Relaxed crystal structures

La2WN3 (C2/c), relaxed in r2SCAN:
{"group": "C2/c", "cell": {"a": 5.47, "b": 11.24, "c": 12.524, "beta": 84.35}, "sites": [["La", "8f", 0.218, 0.3027, 0.1409], ["La", "8f", 0.2302, 0.6101, 0.0738], ["W", "8f", 0.2034, -0.0046, 0.1755], ["N", "8f", 0.2052, 0.8316, 0.1262], ["N", "8f", 0.2467, 0.0913, 0.044], ["N", "4e", 0, 0.1357, 0.25], ["N", "4e", 0, 0.4952, 0.25]]}
